Relaxed structures from a DFT study of F at the Σ11 (113)[1-10] symmetric tilt grain boundary in fcc Ir

They can include metastable forms and reference structures, such as a clean host or a free molecule. Learned potentials proposed many of the starting structures, and made any amorphous part.

A periodic cell (1 F and 153 Ir atoms), relaxed in r2SCAN with the first 21 atoms held:
154
Lattice="9.5158 -4.5086 0 0 9.0173 0 0 0 25.7641" pbc="T T T"
Ir 7.477 -2.276 0
Ir 0.68 2.233 0
Ir 3.399 2.233 0
Ir 6.117 2.233 0
Ir 8.836 2.233 0
Ir 2.039 6.741 0
Ir 4.758 6.741 0
Ir 2.039 0.203 1.291
Ir 4.758 0.203 1.291
Ir 7.477 0.203 1.291
Ir 0.68 4.712 1.291
Ir 3.399 4.712 1.291
Ir 6.117 4.712 1.291
Ir 8.836 4.712 1.291
Ir 2.039 0.203 24.473
Ir 4.758 0.203 24.473
Ir 7.477 0.203 24.473
Ir 0.68 4.712 24.473
Ir 3.399 4.712 24.473
Ir 6.117 4.712 24.473
Ir 8.836 4.712 24.473
Ir 6.121 -1.834 2.348
Ir 8.838 -1.835 2.344
Ir 2.041 2.674 2.343
Ir 4.761 2.674 2.343
Ir 7.477 2.674 2.348
Ir 0.681 7.182 2.342
Ir 3.401 7.182 2.342
Ir 0.679 0.628 3.556
Ir 3.397 0.628 3.556
Ir 6.115 0.629 3.557
Ir 8.834 0.63 3.558
Ir 2.039 5.137 3.56
Ir 4.759 5.137 3.558
Ir 7.478 5.137 3.556
Ir 4.757 -1.427 4.696
Ir 7.484 -1.425 4.709
Ir 0.68 3.083 4.695
Ir 3.396 3.083 4.695
Ir 6.108 3.084 4.709
Ir 8.835 3.082 4.695
Ir 2.038 7.591 4.696
Ir 8.842 -3.467 5.862
Ir 2.04 1.044 5.868
Ir 4.753 1.041 5.861
Ir 7.476 1.039 5.866
Ir 0.682 5.548 5.867
Ir 3.399 5.548 5.867
Ir 6.12 5.549 5.866
Ir 3.396 -1.008 7.013
Ir 6.115 -1.004 7.014
Ir 8.835 -1.003 7.022
Ir 2.037 3.507 7.032
Ir 4.756 3.505 7.02
Ir 7.477 3.505 7.012
Ir 0.68 8.01 7.013
Ir 7.487 -3.058 8.19
Ir 0.688 1.469 8.189
Ir 3.393 1.47 8.189
Ir 6.109 1.451 8.189
Ir 8.837 1.455 8.185
Ir 2.041 5.967 8.217
Ir 4.759 5.964 8.187
Ir 2.041 -0.589 9.332
Ir 4.759 -0.59 9.316
Ir 7.481 -0.596 9.317
Ir 6.116 3.912 9.318
Ir 8.837 3.918 9.316
Ir 0.699 3.919 9.354
Ir 3.382 3.919 9.354
Ir 6.122 -2.648 10.533
Ir 8.862 -2.622 10.542
Ir 4.729 1.887 10.54
Ir 7.47 1.86 10.533
Ir 0.652 6.395 10.489
Ir 3.422 6.396 10.487
Ir 2.038 1.898 10.56
Ir 0.661 -0.16 11.586
Ir 3.416 -0.16 11.587
Ir 6.123 -0.173 11.584
Ir 8.831 -0.182 11.582
Ir 4.762 4.328 11.581
Ir 7.47 4.336 11.584
F 2.042 4.849 12.273
Ir 2.041 6.897 12.845
Ir 4.746 -2.241 12.857
Ir 7.474 -2.236 12.878
Ir 0.662 2.249 12.881
Ir 3.422 2.25 12.881
Ir 6.125 2.271 12.877
Ir 8.852 2.267 12.857
Ir 4.751 4.276 14.15
Ir 0.671 -0.236 14.171
Ir 3.413 -0.236 14.171
Ir 6.122 -0.223 14.17
Ir 8.85 -0.232 14.151
Ir 2.041 4.165 14.193
Ir 7.476 4.285 14.17
Ir 6.116 -2.689 15.211
Ir 8.831 -2.683 15.225
Ir 2.039 1.786 15.216
Ir 4.764 1.825 15.225
Ir 7.48 1.819 15.212
Ir 0.685 6.324 15.204
Ir 3.394 6.323 15.204
Ir 2.041 -0.642 16.433
Ir 4.764 -0.635 16.433
Ir 7.479 -0.631 16.436
Ir 0.683 3.873 16.432
Ir 3.4 3.873 16.431
Ir 6.118 3.877 16.436
Ir 8.834 3.875 16.433
Ir 7.477 -3.09 17.571
Ir 0.681 1.417 17.576
Ir 3.398 1.417 17.576
Ir 6.118 1.419 17.571
Ir 8.84 1.417 17.569
Ir 2.04 5.928 17.566
Ir 4.755 5.926 17.569
Ir 3.399 -1.042 18.742
Ir 6.119 -1.042 18.743
Ir 8.838 -1.041 18.744
Ir 2.04 3.467 18.742
Ir 4.757 3.467 18.744
Ir 7.477 3.466 18.743
Ir 0.68 7.976 18.741
Ir 8.837 -3.494 19.894
Ir 2.041 1.014 19.896
Ir 4.76 1.014 19.895
Ir 7.48 1.014 19.893
Ir 0.684 5.523 19.894
Ir 3.398 5.524 19.894
Ir 6.118 5.522 19.892
Ir 4.76 -1.447 21.065
Ir 7.478 -1.448 21.07
Ir 0.682 3.061 21.067
Ir 3.402 3.062 21.066
Ir 6.121 3.061 21.07
Ir 8.838 3.061 21.065
Ir 2.041 7.57 21.068
Ir 0.68 0.612 22.205
Ir 3.4 0.612 22.205
Ir 6.118 0.612 22.204
Ir 8.837 0.611 22.204
Ir 2.04 5.12 22.204
Ir 4.759 5.12 22.203
Ir 7.477 5.12 22.204
Ir 6.12 -1.842 23.421
Ir 8.839 -1.841 23.42
Ir 2.042 2.668 23.42
Ir 4.76 2.667 23.421
Ir 7.479 2.667 23.421
Ir 0.681 7.175 23.42
Ir 3.402 7.175 23.42

A periodic cell (1 F and 153 Ir atoms), relaxed in r2SCAN with the first 21 atoms held:
154
Lattice="9.5158 -4.5086 0 0 9.0173 0 0 0 25.7641" pbc="T T T"
Ir 7.477 -2.276 0
Ir 0.68 2.233 0
Ir 3.399 2.233 0
Ir 6.117 2.233 0
Ir 8.836 2.233 0
Ir 2.039 6.741 0
Ir 4.758 6.741 0
Ir 2.039 0.203 1.291
Ir 4.758 0.203 1.291
Ir 7.477 0.203 1.291
Ir 0.68 4.712 1.291
Ir 3.399 4.712 1.291
Ir 6.117 4.712 1.291
Ir 8.836 4.712 1.291
Ir 2.039 0.203 24.473
Ir 4.758 0.203 24.473
Ir 7.477 0.203 24.473
Ir 0.68 4.712 24.473
Ir 3.399 4.712 24.473
Ir 6.117 4.712 24.473
Ir 8.836 4.712 24.473
Ir 6.121 -1.838 2.344
Ir 8.839 -1.839 2.343
Ir 2.041 2.671 2.341
Ir 4.761 2.671 2.341
Ir 7.478 2.671 2.343
Ir 0.681 7.179 2.344
Ir 3.401 7.178 2.343
Ir 0.677 0.621 3.556
Ir 3.397 0.62 3.555
Ir 6.118 0.621 3.555
Ir 8.836 0.62 3.556
Ir 2.038 5.129 3.558
Ir 4.757 5.13 3.557
Ir 7.475 5.13 3.556
Ir 4.759 -1.437 4.692
Ir 7.479 -1.436 4.694
Ir 0.679 3.075 4.693
Ir 3.399 3.071 4.695
Ir 6.116 3.075 4.694
Ir 8.832 3.072 4.694
Ir 2.038 7.579 4.691
Ir 8.843 -3.48 5.872
Ir 2.04 1.027 5.856
Ir 4.759 1.027 5.856
Ir 7.473 1.029 5.872
Ir 0.679 5.536 5.865
Ir 3.4 5.534 5.867
Ir 6.12 5.536 5.865
Ir 3.398 -1.023 7.011
Ir 6.114 -1.023 7.012
Ir 8.834 -1.02 7.016
Ir 2.039 3.488 7.017
Ir 4.757 3.488 7.017
Ir 7.478 3.488 7.016
Ir 0.682 7.994 7.012
Ir 7.479 -3.071 8.185
Ir 0.677 1.439 8.176
Ir 3.399 1.436 8.173
Ir 6.122 1.439 8.175
Ir 8.837 1.438 8.186
Ir 2.04 5.945 8.187
Ir 4.76 5.945 8.187
Ir 2.037 -0.619 9.307
Ir 4.764 -0.618 9.307
Ir 7.473 -0.624 9.331
Ir 0.684 3.898 9.331
Ir 3.401 3.88 9.346
Ir 6.116 3.898 9.33
Ir 8.843 3.885 9.331
Ir 6.118 -2.659 10.538
Ir 8.839 -2.657 10.537
Ir 2.02 1.861 10.491
Ir 4.776 1.86 10.491
Ir 7.472 1.852 10.537
Ir 0.676 6.359 10.537
Ir 3.397 6.362 10.562
Ir 3.399 -0.221 11.535
Ir 0.698 -0.173 11.59
Ir 6.1 -0.174 11.589
Ir 8.834 -0.196 11.592
Ir 2.053 4.301 11.606
Ir 4.745 4.301 11.607
Ir 7.479 4.314 11.592
Ir 4.787 -2.239 12.88
Ir 7.489 -2.23 12.881
F 3.4 1.414 12.885
Ir 0.67 2.302 12.88
Ir 6.134 2.301 12.88
Ir 8.829 2.279 12.881
Ir 2.016 6.778 12.88
Ir 0.7 -0.178 14.174
Ir 3.401 -0.227 14.227
Ir 6.102 -0.176 14.173
Ir 8.837 -0.199 14.172
Ir 2.056 4.295 14.157
Ir 4.747 4.296 14.156
Ir 7.481 4.31 14.172
Ir 6.12 -2.661 15.225
Ir 8.84 -2.659 15.226
Ir 7.473 1.85 15.225
Ir 0.678 6.355 15.224
Ir 3.399 6.359 15.199
Ir 2.02 1.859 15.272
Ir 4.777 1.858 15.273
Ir 7.473 -0.624 16.432
Ir 0.684 3.897 16.433
Ir 3.4 3.879 16.418
Ir 6.116 3.897 16.432
Ir 8.842 3.884 16.432
Ir 2.037 -0.619 16.456
Ir 4.763 -0.62 16.456
Ir 7.478 -3.072 17.578
Ir 0.676 1.438 17.587
Ir 3.399 1.434 17.59
Ir 6.121 1.438 17.588
Ir 8.835 1.436 17.577
Ir 2.039 5.944 17.575
Ir 4.758 5.943 17.575
Ir 8.835 -1.021 18.747
Ir 2.04 3.487 18.747
Ir 4.758 3.487 18.747
Ir 7.479 3.487 18.748
Ir 3.399 -1.025 18.752
Ir 6.115 -1.025 18.751
Ir 0.683 7.992 18.75
Ir 8.842 -3.481 19.89
Ir 2.04 1.025 19.907
Ir 4.76 1.026 19.907
Ir 7.473 1.027 19.892
Ir 0.679 5.535 19.898
Ir 3.4 5.534 19.896
Ir 6.121 5.535 19.897
Ir 4.762 -1.439 21.072
Ir 7.482 -1.438 21.069
Ir 0.682 3.073 21.07
Ir 3.401 3.069 21.069
Ir 6.119 3.073 21.07
Ir 8.835 3.071 21.07
Ir 2.04 7.578 21.072
Ir 0.678 0.619 22.208
Ir 3.399 0.619 22.208
Ir 6.12 0.62 22.208
Ir 8.837 0.619 22.207
Ir 2.04 5.128 22.206
Ir 4.758 5.128 22.206
Ir 7.476 5.128 22.208
Ir 6.121 -1.839 23.419
Ir 8.839 -1.838 23.421
Ir 2.041 2.671 23.422
Ir 4.76 2.671 23.422
Ir 7.477 2.671 23.421
Ir 0.68 7.179 23.421
Ir 3.401 7.179 23.421

A periodic cell (1 F and 153 Ir atoms), relaxed in r2SCAN with the first 21 atoms held:
154
Lattice="9.5158 -4.5086 0 0 9.0173 0 0 0 25.7641" pbc="T T T"
Ir 7.477 -2.276 0
Ir 0.68 2.233 0
Ir 3.399 2.233 0
Ir 6.117 2.233 0
Ir 8.836 2.233 0
Ir 2.039 6.741 0
Ir 4.758 6.741 0
Ir 2.039 0.203 1.291
Ir 4.758 0.203 1.291
Ir 7.477 0.203 1.291
Ir 0.68 4.712 1.291
Ir 3.399 4.712 1.291
Ir 6.117 4.712 1.291
Ir 8.836 4.712 1.291
Ir 2.039 0.203 24.473
Ir 4.758 0.203 24.473
Ir 7.477 0.203 24.473
Ir 0.68 4.712 24.473
Ir 3.399 4.712 24.473
Ir 6.117 4.712 24.473
Ir 8.836 4.712 24.473
Ir 6.12 -1.838 2.345
Ir 2.041 2.67 2.337
Ir 4.76 2.67 2.338
Ir 0.68 7.179 2.344
Ir 3.401 7.179 2.346
Ir 8.844 -1.836 2.357
Ir 7.472 2.672 2.357
Ir 0.68 0.622 3.554
Ir 3.398 0.619 3.556
Ir 6.115 0.622 3.554
Ir 8.833 0.622 3.558
Ir 2.04 5.131 3.56
Ir 4.755 5.131 3.56
Ir 7.478 5.131 3.557
Ir 4.758 -1.438 4.698
Ir 7.475 -1.437 4.696
Ir 0.682 3.075 4.698
Ir 3.397 3.068 4.688
Ir 6.112 3.076 4.699
Ir 8.836 3.071 4.696
Ir 2.038 7.579 4.698
Ir 8.84 -3.49 5.873
Ir 2.037 1.029 5.857
Ir 4.763 1.03 5.856
Ir 7.474 1.018 5.873
Ir 0.682 5.54 5.868
Ir 3.4 5.537 5.896
Ir 6.116 5.539 5.869
Ir 3.396 -0.994 7.039
Ir 6.115 -1.021 7.017
Ir 8.837 -1.02 7.019
Ir 2.021 3.498 6.99
Ir 4.774 3.498 6.989
Ir 7.476 3.489 7.019
Ir 0.68 7.996 7.018
Ir 7.475 -3.065 8.186
Ir 3.401 1.409 8.156
Ir 8.841 1.444 8.185
Ir 0.702 1.466 8.192
Ir 6.097 1.466 8.192
Ir 2.055 5.927 8.196
Ir 4.746 5.927 8.196
Ir 2.029 -0.625 9.326
Ir 4.772 -0.626 9.326
Ir 7.479 -0.613 9.323
F 3.402 3.365 9.294
Ir 0.662 3.905 9.327
Ir 6.14 3.905 9.327
Ir 8.837 3.896 9.324
Ir 6.094 -2.687 10.536
Ir 8.822 -2.659 10.537
Ir 7.489 1.848 10.536
Ir 0.702 6.33 10.536
Ir 3.398 6.324 10.521
Ir 1.997 1.822 10.569
Ir 4.797 1.821 10.569
Ir 0.686 -0.188 11.589
Ir 3.398 -0.204 11.583
Ir 6.11 -0.187 11.591
Ir 8.835 -0.201 11.599
Ir 2.08 4.314 11.572
Ir 4.719 4.317 11.573
Ir 7.479 4.306 11.599
Ir 3.401 2.279 12.845
Ir 4.756 -2.223 12.883
Ir 7.474 -2.227 12.87
Ir 0.667 2.279 12.883
Ir 6.135 2.28 12.883
Ir 8.844 2.281 12.87
Ir 2.046 6.793 12.883
Ir 0.681 -0.21 14.173
Ir 3.401 -0.213 14.166
Ir 6.121 -0.21 14.174
Ir 8.84 -0.211 14.173
Ir 2.039 4.296 14.156
Ir 4.763 4.294 14.155
Ir 7.478 4.299 14.173
Ir 6.119 -2.675 15.223
Ir 8.836 -2.675 15.223
Ir 2.038 1.834 15.216
Ir 4.761 1.835 15.217
Ir 7.479 1.834 15.223
Ir 0.68 6.342 15.223
Ir 3.399 6.343 15.217
Ir 2.041 -0.622 16.434
Ir 4.759 -0.621 16.434
Ir 7.478 -0.621 16.438
Ir 0.682 3.888 16.437
Ir 3.4 3.894 16.41
Ir 6.118 3.887 16.436
Ir 8.838 3.887 16.438
Ir 7.477 -3.074 17.575
Ir 0.681 1.435 17.573
Ir 3.399 1.437 17.571
Ir 6.117 1.435 17.572
Ir 8.837 1.435 17.575
Ir 2.04 5.943 17.574
Ir 4.758 5.943 17.573
Ir 3.399 -1.027 18.744
Ir 6.117 -1.029 18.746
Ir 8.838 -1.028 18.744
Ir 2.043 3.481 18.741
Ir 4.756 3.481 18.74
Ir 7.477 3.481 18.745
Ir 0.682 7.989 18.745
Ir 8.839 -3.485 19.895
Ir 2.041 1.024 19.894
Ir 4.759 1.024 19.895
Ir 7.477 1.024 19.895
Ir 0.682 5.532 19.896
Ir 3.4 5.533 19.895
Ir 6.119 5.531 19.896
Ir 4.761 -1.44 21.068
Ir 7.479 -1.439 21.066
Ir 0.682 3.069 21.067
Ir 3.401 3.07 21.066
Ir 6.12 3.069 21.068
Ir 8.838 3.069 21.066
Ir 2.041 7.578 21.069
Ir 0.68 0.618 22.205
Ir 3.399 0.618 22.205
Ir 6.119 0.618 22.204
Ir 8.837 0.618 22.205
Ir 2.041 5.126 22.206
Ir 4.758 5.126 22.205
Ir 7.478 5.127 22.204
Ir 6.119 -1.839 23.42
Ir 8.838 -1.839 23.42
Ir 2.041 2.669 23.42
Ir 4.76 2.67 23.421
Ir 7.479 2.669 23.421
Ir 0.682 7.178 23.418
Ir 3.401 7.178 23.421

A periodic cell (1 F and 153 Ir atoms), relaxed in r2SCAN with the first 21 atoms held:
154
Lattice="9.5158 -4.5086 0 0 9.0173 0 0 0 25.7641" pbc="T T T"
Ir 7.477 -2.276 0
Ir 0.68 2.233 0
Ir 3.399 2.233 0
Ir 6.117 2.233 0
Ir 8.836 2.233 0
Ir 2.039 6.741 0
Ir 4.758 6.741 0
Ir 2.039 0.203 1.291
Ir 4.758 0.203 1.291
Ir 7.477 0.203 1.291
Ir 0.68 4.712 1.291
Ir 3.399 4.712 1.291
Ir 6.117 4.712 1.291
Ir 8.836 4.712 1.291
Ir 2.039 0.203 24.473
Ir 4.758 0.203 24.473
Ir 7.477 0.203 24.473
Ir 0.68 4.712 24.473
Ir 3.399 4.712 24.473
Ir 6.117 4.712 24.473
Ir 8.836 4.712 24.473
Ir 6.118 -1.837 2.344
Ir 8.838 -1.836 2.343
Ir 2.042 2.67 2.342
Ir 4.761 2.671 2.344
Ir 7.48 2.671 2.342
Ir 0.682 7.179 2.339
Ir 3.4 7.179 2.341
Ir 0.678 0.623 3.557
Ir 3.398 0.623 3.557
Ir 6.108 0.624 3.565
Ir 8.836 0.622 3.557
Ir 2.038 5.131 3.558
Ir 4.757 5.13 3.557
Ir 7.485 5.132 3.565
Ir 4.754 -1.433 4.69
Ir 7.473 -1.432 4.693
Ir 0.68 3.075 4.696
Ir 3.398 3.076 4.697
Ir 6.119 3.076 4.693
Ir 8.838 3.075 4.69
Ir 2.038 7.586 4.697
Ir 8.837 -3.476 5.867
Ir 2.04 1.034 5.871
Ir 4.759 1.032 5.868
Ir 7.478 1.033 5.86
Ir 0.68 5.539 5.863
Ir 3.401 5.538 5.864
Ir 6.119 5.541 5.86
Ir 3.392 -1.009 7.013
Ir 6.11 -1.026 7.02
Ir 8.834 -1.02 7.017
Ir 2.037 3.489 7.035
Ir 4.757 3.489 7.017
Ir 7.481 3.483 7.02
Ir 0.683 8.007 7.013
Ir 7.482 -3.061 8.18
Ir 6.114 1.447 8.181
Ir 8.839 1.447 8.18
Ir 0.692 1.454 8.21
Ir 3.388 1.455 8.209
Ir 2.041 5.964 8.185
Ir 4.757 5.956 8.181
Ir 2.04 -0.572 9.346
Ir 4.731 -0.594 9.326
Ir 7.48 -0.615 9.322
Ir 0.682 3.895 9.313
Ir 3.398 3.894 9.312
Ir 6.117 3.893 9.322
Ir 8.864 3.914 9.326
Ir 6.115 -2.663 10.533
Ir 8.822 -2.674 10.52
Ir 4.768 1.834 10.52
Ir 7.475 1.846 10.534
Ir 0.65 6.368 10.519
Ir 3.425 6.367 10.518
F 2.041 2.217 11.264
Ir 2.038 4.425 11.55
Ir 0.672 -0.206 11.58
Ir 3.405 -0.209 11.581
Ir 6.116 -0.196 11.586
Ir 8.863 -0.228 11.579
Ir 4.73 4.28 11.579
Ir 7.476 4.314 11.586
Ir 4.754 -2.227 12.889
Ir 7.461 -2.237 12.875
Ir 0.575 2.206 12.949
Ir 3.508 2.206 12.949
Ir 6.138 2.271 12.876
Ir 8.845 2.281 12.89
Ir 2.042 6.767 12.851
Ir 2.041 4.254 14.131
Ir 0.689 -0.216 14.163
Ir 3.395 -0.215 14.164
Ir 6.119 -0.214 14.169
Ir 8.831 -0.191 14.161
Ir 4.768 4.318 14.161
Ir 7.48 4.295 14.169
Ir 6.119 -2.676 15.225
Ir 8.843 -2.672 15.222
Ir 2.041 1.823 15.215
Ir 4.755 1.837 15.222
Ir 7.478 1.832 15.225
Ir 0.686 6.332 15.216
Ir 3.394 6.332 15.216
Ir 2.041 -0.633 16.436
Ir 4.758 -0.629 16.438
Ir 7.479 -0.627 16.436
Ir 0.687 3.882 16.431
Ir 3.395 3.882 16.431
Ir 6.119 3.882 16.435
Ir 8.84 3.88 16.437
Ir 7.476 -3.079 17.572
Ir 0.677 1.431 17.577
Ir 3.402 1.431 17.576
Ir 6.119 1.43 17.572
Ir 8.836 1.431 17.572
Ir 2.04 5.938 17.57
Ir 4.758 5.94 17.571
Ir 3.399 -1.032 18.745
Ir 6.118 -1.031 18.743
Ir 8.837 -1.03 18.744
Ir 2.041 3.479 18.74
Ir 4.759 3.479 18.745
Ir 7.477 3.477 18.743
Ir 0.681 7.986 18.745
Ir 8.836 -3.489 19.896
Ir 2.04 1.02 19.893
Ir 4.761 1.02 19.897
Ir 7.483 1.018 19.903
Ir 0.682 5.529 19.896
Ir 3.399 5.529 19.896
Ir 6.115 5.527 19.903
Ir 4.76 -1.442 21.067
Ir 7.478 -1.443 21.066
Ir 0.682 3.066 21.066
Ir 3.401 3.067 21.065
Ir 6.12 3.066 21.066
Ir 8.839 3.067 21.067
Ir 2.041 7.575 21.067
Ir 0.681 0.617 22.205
Ir 3.398 0.617 22.206
Ir 6.117 0.616 22.206
Ir 8.838 0.616 22.206
Ir 2.04 5.124 22.206
Ir 4.758 5.125 22.206
Ir 7.479 5.124 22.206
Ir 6.12 -1.84 23.421
Ir 8.839 -1.84 23.421
Ir 2.042 2.668 23.42
Ir 4.76 2.669 23.42
Ir 7.478 2.669 23.421
Ir 0.682 7.177 23.422
Ir 3.4 7.178 23.421

A periodic cell (1 F and 154 Ir atoms), relaxed in r2SCAN with the first 21 atoms held:
155
Lattice="9.5158 -4.5086 0 0 9.0173 0 0 0 25.7641" pbc="T T T"
Ir 7.477 -2.276 0
Ir 0.68 2.233 0
Ir 3.399 2.233 0
Ir 6.117 2.233 0
Ir 8.836 2.233 0
Ir 2.039 6.741 0
Ir 4.758 6.741 0
Ir 2.039 0.203 1.291
Ir 4.758 0.203 1.291
Ir 7.477 0.203 1.291
Ir 0.68 4.712 1.291
Ir 3.399 4.712 1.291
Ir 6.117 4.712 1.291
Ir 8.836 4.712 1.291
Ir 2.039 0.203 24.473
Ir 4.758 0.203 24.473
Ir 7.477 0.203 24.473
Ir 0.68 4.712 24.473
Ir 3.399 4.712 24.473
Ir 6.117 4.712 24.473
Ir 8.836 4.712 24.473
Ir 6.122 -1.839 2.331
Ir 8.839 -1.837 2.335
Ir 2.041 2.671 2.335
Ir 4.758 2.671 2.331
Ir 7.478 2.67 2.332
Ir 0.682 7.18 2.335
Ir 3.402 7.179 2.332
Ir 0.678 0.624 3.546
Ir 3.398 0.624 3.545
Ir 6.114 0.623 3.544
Ir 8.834 0.623 3.548
Ir 2.039 5.131 3.548
Ir 4.759 5.132 3.544
Ir 7.474 5.133 3.545
Ir 4.765 -1.434 4.667
Ir 7.476 -1.431 4.681
Ir 0.679 3.077 4.683
Ir 3.397 3.077 4.681
Ir 6.109 3.074 4.668
Ir 8.832 3.075 4.673
Ir 2.042 7.584 4.674
Ir 8.838 -3.477 5.841
Ir 2.04 1.031 5.841
Ir 4.758 1.035 5.85
Ir 7.474 1.033 5.846
Ir 0.681 5.537 5.844
Ir 3.403 5.541 5.845
Ir 6.119 5.543 5.849
Ir 3.411 -1.022 6.972
Ir 6.116 -1.014 6.995
Ir 8.833 -1.02 6.999
Ir 2.04 3.488 6.999
Ir 4.757 3.494 6.995
Ir 7.463 3.487 6.973
Ir 0.678 7.994 6.977
Ir 7.474 -3.06 8.157
Ir 0.68 1.437 8.157
Ir 3.402 1.45 8.157
Ir 8.832 1.438 8.151
Ir 6.117 1.453 8.171
Ir 2.044 5.947 8.152
Ir 4.759 5.962 8.17
Ir 2.087 -0.621 9.23
Ir 8.79 3.888 9.23
Ir 4.768 -0.594 9.296
Ir 7.466 -0.599 9.302
Ir 0.681 3.877 9.293
Ir 3.411 3.909 9.303
Ir 6.109 3.914 9.296
Ir 6.127 -2.647 10.535
Ir 8.839 -2.648 10.495
Ir 2.031 1.861 10.497
Ir 4.744 1.862 10.535
Ir 7.453 1.879 10.518
Ir 0.676 6.291 10.46
Ir 3.418 6.388 10.515
Ir 0.681 8.637 11.322
Ir 3.393 -0.184 11.576
Ir 6.102 -0.173 11.581
Ir 8.783 -0.138 11.554
Ir 4.772 4.337 11.581
Ir 7.482 4.325 11.576
Ir 2.091 4.373 11.556
Ir 4.771 -2.206 12.88
Ir 7.487 -2.181 12.88
F 0.677 0.763 12.883
Ir 3.393 2.327 12.881
Ir 6.11 2.303 12.881
Ir 8.837 2.313 12.88
Ir 0.682 2.701 12.879
Ir 2.044 6.823 12.88
Ir 3.395 -0.187 14.187
Ir 6.105 -0.175 14.182
Ir 8.786 -0.141 14.21
Ir 4.775 4.333 14.182
Ir 7.485 4.321 14.188
Ir 2.095 4.368 14.209
Ir 0.683 8.634 14.442
Ir 6.13 -2.648 15.227
Ir 4.747 1.86 15.227
Ir 7.457 1.876 15.245
Ir 3.421 6.386 15.245
Ir 8.841 -2.65 15.268
Ir 2.034 1.858 15.268
Ir 0.68 6.288 15.302
Ir 2.089 -0.621 16.533
Ir 4.769 -0.595 16.468
Ir 7.466 -0.599 16.462
Ir 0.681 3.876 16.47
Ir 3.412 3.909 16.461
Ir 6.109 3.914 16.467
Ir 8.79 3.888 16.533
Ir 7.474 -3.06 17.606
Ir 0.68 1.435 17.606
Ir 3.403 1.449 17.606
Ir 8.832 1.437 17.611
Ir 6.117 1.453 17.592
Ir 2.044 5.946 17.612
Ir 4.759 5.961 17.593
Ir 3.412 -1.023 18.792
Ir 6.117 -1.015 18.769
Ir 8.834 -1.022 18.765
Ir 2.042 3.487 18.764
Ir 4.76 3.493 18.769
Ir 7.465 3.485 18.791
Ir 0.68 7.992 18.786
Ir 8.838 -3.478 19.922
Ir 2.041 1.031 19.922
Ir 4.759 1.033 19.914
Ir 7.475 1.032 19.918
Ir 0.681 5.537 19.919
Ir 3.404 5.54 19.918
Ir 6.12 5.543 19.914
Ir 4.768 -1.436 21.096
Ir 7.479 -1.433 21.083
Ir 0.682 3.075 21.081
Ir 3.401 3.076 21.083
Ir 6.112 3.073 21.096
Ir 8.835 3.074 21.091
Ir 2.045 7.582 21.09
Ir 0.681 0.622 22.217
Ir 3.4 0.622 22.219
Ir 6.116 0.621 22.22
Ir 8.837 0.621 22.215
Ir 2.04 5.13 22.216
Ir 4.76 5.13 22.22
Ir 7.477 5.13 22.219
Ir 6.122 -1.838 23.434
Ir 8.839 -1.837 23.428
Ir 2.04 2.671 23.428
Ir 4.757 2.67 23.433
Ir 7.478 2.67 23.431
Ir 0.682 7.18 23.428
Ir 3.401 7.179 23.432
